Relaxed surfaces of SrZnPF (P4/nmm)

Miller indices refer to the conventional cell with roughly a = 4.0 Å, c = 9.0 Å. A slab's termination, or an adsorbate's site, needn't be the most stable one. Unless it was free, the lattice is the bulk crystal's, which may come from another functional.

A (102) slab (8 F, 8 P, 8 Sr and 8 Zn atoms), relaxed in r2SCAN:
32
Lattice="4.0129 0 0 0 12.0696 0 0 0 25.89" pbc="T T F"
F 1.003 3.955 7.657
Zn 1.003 10.026 7.975
P 1.003 7.638 8.232
Sr 1.003 1.598 8.366
P 3.01 11.17 8.477
Sr 3.01 5.122 8.565
F 3.01 2.689 9.156
Zn 3.01 8.64 9.186
F 1.003 1.363 10.716
Zn 1.003 7.405 10.682
P 1.003 4.988 11.215
Sr 1.003 11.006 11.267
Sr 3.01 2.467 11.687
P 3.01 8.491 11.694
F 3.01 0.032 12.178
Zn 3.01 6.082 12.198
Zn 1.003 4.715 13.692
F 1.003 10.765 13.712
P 1.003 2.306 14.196
Sr 1.003 8.33 14.203
Sr 3.01 11.861 14.624
P 3.01 5.81 14.675
Zn 3.01 3.393 15.208
F 3.01 9.434 15.174
Zn 1.003 2.157 16.704
F 1.003 8.108 16.734
Sr 1.003 5.675 17.325
P 1.003 11.697 17.413
Sr 3.01 9.199 17.524
P 3.01 3.16 17.658
Zn 3.01 0.772 17.915
F 3.01 6.842 18.233

A (101) slab (6 F, 6 P, 6 Sr and 6 Zn atoms), relaxed in r2SCAN:
24
Lattice="4.0129 0 0 0 9.8674 0 0 0 25.7439" pbc="T T F"
P 1.003 6.512 7.758
F 1.003 2.779 8.262
Zn 3.01 7.473 8.373
Sr 3.01 4.136 8.741
Sr 1.003 0.752 9.628
F 3.01 2.031 10.071
Zn 1.003 6.963 10.135
P 3.01 8.4 10.684
P 1.003 4.854 11.406
Zn 3.01 6.215 11.936
F 1.003 1.275 11.963
Sr 3.01 2.6 12.552
Sr 1.003 8.975 13.192
F 3.01 0.433 13.781
Zn 1.003 5.361 13.808
P 3.01 6.722 14.338
P 1.003 3.175 15.06
Zn 3.01 4.612 15.608
F 1.003 9.544 15.672
Sr 3.01 0.955 16.116
Sr 1.003 7.439 17.003
Zn 1.003 4.102 17.371
F 3.01 8.796 17.482
P 3.01 5.063 17.986

A (103) slab (10 F, 10 P, 10 Sr and 10 Zn atoms), relaxed in r2SCAN:
40
Lattice="4.0129 0 0 0 15.0396 0 0 0 26.3367" pbc="T T F"
F 3.01 14.215 7.679
P 1.003 3.712 7.873
Zn 1.003 6.095 7.984
Sr 3.01 1.386 8.067
P 3.01 7.086 8.722
F 1.003 11.891 8.757
Zn 3.01 4.568 9.017
Sr 1.003 9.528 9.045
Sr 3.01 12.949 9.645
F 3.01 10.438 10.023
P 1.003 0.571 10.301
Zn 1.003 3.039 10.281
F 1.003 8.888 11.33
P 3.01 3.894 11.43
Zn 3.01 1.393 11.514
Sr 1.003 6.418 11.461
F 3.01 7.321 12.538
Sr 3.01 9.819 12.452
P 1.003 12.362 12.498
Zn 1.003 14.816 12.658
Zn 3.01 13.221 13.679
P 3.01 0.636 13.839
F 1.003 5.677 13.798
Sr 1.003 3.178 13.884
Zn 1.003 11.605 14.823
Sr 3.01 6.579 14.876
P 1.003 9.104 14.907
F 3.01 4.11 15.007
P 3.01 12.427 16.036
Zn 3.01 9.959 16.056
F 1.003 2.56 16.314
Sr 1.003 0.049 16.691
Sr 3.01 3.47 17.291
Zn 1.003 8.429 17.32
F 3.01 1.107 17.579
P 1.003 5.912 17.614
Sr 1.003 11.612 18.27
Zn 3.01 6.903 18.353
P 3.01 9.285 18.464
F 1.003 13.822 18.657

A (114) slab (12 F, 12 P, 12 Sr and 12 Zn atoms), relaxed in r2SCAN:
48
Lattice="5.675 0 0 0 14.4944 0 0 0 24.7288" pbc="T T F"
P 0 3.684 7.707
Sr 0 11 7.824
F 1.355 12.934 7.89
F 4.32 12.934 7.89
P 0 7.666 8.099
Zn 1.276 5.683 8.164
Zn 4.4 5.683 8.164
Sr 0 0.46 8.298
P 2.838 1.393 9.495
Sr 2.838 8.509 9.518
F 1.471 10.631 9.608
F 4.204 10.631 9.608
Zn 1.411 3.377 9.678
Zn 4.264 3.377 9.678
Sr 2.838 12.734 9.856
P 2.838 5.415 9.975
P 0 13.66 11.184
Sr 0 6.415 11.262
Zn 1.43 1.182 11.512
Zn 4.245 1.182 11.512
F 1.41 8.434 11.491
F 4.265 8.434 11.491
Sr 0 10.444 11.691
P 0 3.167 11.789
P 2.838 11.431 12.94
Sr 2.838 4.154 13.037
F 1.427 6.164 13.238
F 4.248 6.164 13.238
Zn 1.408 13.416 13.217
Zn 4.267 13.416 13.217
P 2.838 0.938 13.544
Sr 2.838 8.182 13.467
P 0 9.182 14.754
Sr 0 1.864 14.873
F 1.366 3.967 15.121
F 4.309 3.967 15.121
Zn 1.427 11.221 15.051
Zn 4.248 11.221 15.051
Sr 0 6.089 15.211
P 0 13.204 15.233
Sr 2.838 14.138 16.43
P 2.838 6.932 16.629
Zn 1.562 8.914 16.565
Zn 4.113 8.914 16.565
F 1.482 1.664 16.839
F 4.193 1.664 16.839
Sr 2.838 3.597 16.905
P 2.838 10.914 17.022
